Relaxed crystal structures

Yb4Ni2C5 (Pmm2), relaxed in r2SCAN:
{"group": "Pmm2", "cell": {"a": 3.555, "b": 11.63, "c": 3.665}, "sites": [["Yb", "1a", 0, 0, 0], ["Yb", "1d", 0.5, 0.5, 0.2125], ["Yb", "2g", 0, 0.2969, 0.709], ["Ni", "2h", 0.5, 0.1144, 0.5167], ["C", "1b", 0, 0.5, 0.7174], ["C", "2h", 0.5, 0.1653, 1.0163], ["C", "2h", 0.5, 0.2636, 0.2177]]}

Gd4Ni3C5 (C2/m), relaxed in r2SCAN:
{"group": "C2/m", "cell": {"a": 11.434, "b": 3.69, "c": 9.254, "beta": 112.96}, "sites": [["Gd", "4i", 0.1041, 0, 0.4076], ["Gd", "4i", 0.2599, 0, 0.8336], ["Ni", "2a", 0, 0, 0], ["Ni", "4i", 0.4524, 0, 0.1672], ["C", "2b", 0, 0.5, 0], ["C", "4i", 0.3019, 0, 0.3811], ["C", "4i", 0.3957, 0, 0.3275]]}

Ce2Ni5C3 (P4/mbm), relaxed in r2SCAN:
{"group": "P4/mbm", "cell": {"a": 8.229, "c": 3.951}, "sites": [["Ce", "4g", 0.1602, 0.6602, 0], ["Ni", "2a", 0, 0, 0], ["Ni", "8j", 0.0765, 0.2122, 0.5], ["C", "2b", 0, 0, 0.5], ["C", "4h", 0.4416, 0.9416, 0.5]]}

PuNiC2 (Amm2), relaxed in r2SCAN:
{"group": "Amm2", "cell": {"a": 3.747, "b": 4.53, "c": 5.982}, "sites": [["Pu", "2a", 0, 0, 0], ["Ni", "2b", 0.5, 0, 0.3908], ["C", "4e", 0.5, 0.1518, 0.6996]]}

U2NiC3 (Pnma), relaxed in r2SCAN:
{"group": "Pnma", "cell": {"a": 6.376, "b": 3.6, "c": 13.191}, "sites": [["U", "4c", 0.1165, 0.25, 0.2079], ["U", "4c", 0.2517, 0.25, 0.4788], ["Ni", "4c", 0.0081, 0.25, 0.6489], ["C", "4c", 0.0273, 0.25, 0.9025], ["C", "4c", 0.1868, 0.25, 0.8253], ["C", "4c", 0.3967, 0.25, 0.0943]]}

U4Ni2C5 (Pmmm), relaxed in r2SCAN:
{"group": "Pmmm", "cell": {"a": 3.474, "b": 3.64, "c": 11.876}, "sites": [["U", "1a", 0, 0, 0], ["U", "1d", 0.5, 0, 0.5], ["U", "2r", 0, 0.5, 0.2843], ["Ni", "2t", 0.5, 0.5, 0.1019], ["C", "1g", 0, 0.5, 0.5], ["C", "2s", 0.5, 0, 0.1851], ["C", "2s", 0.5, 0, 0.3059]]}
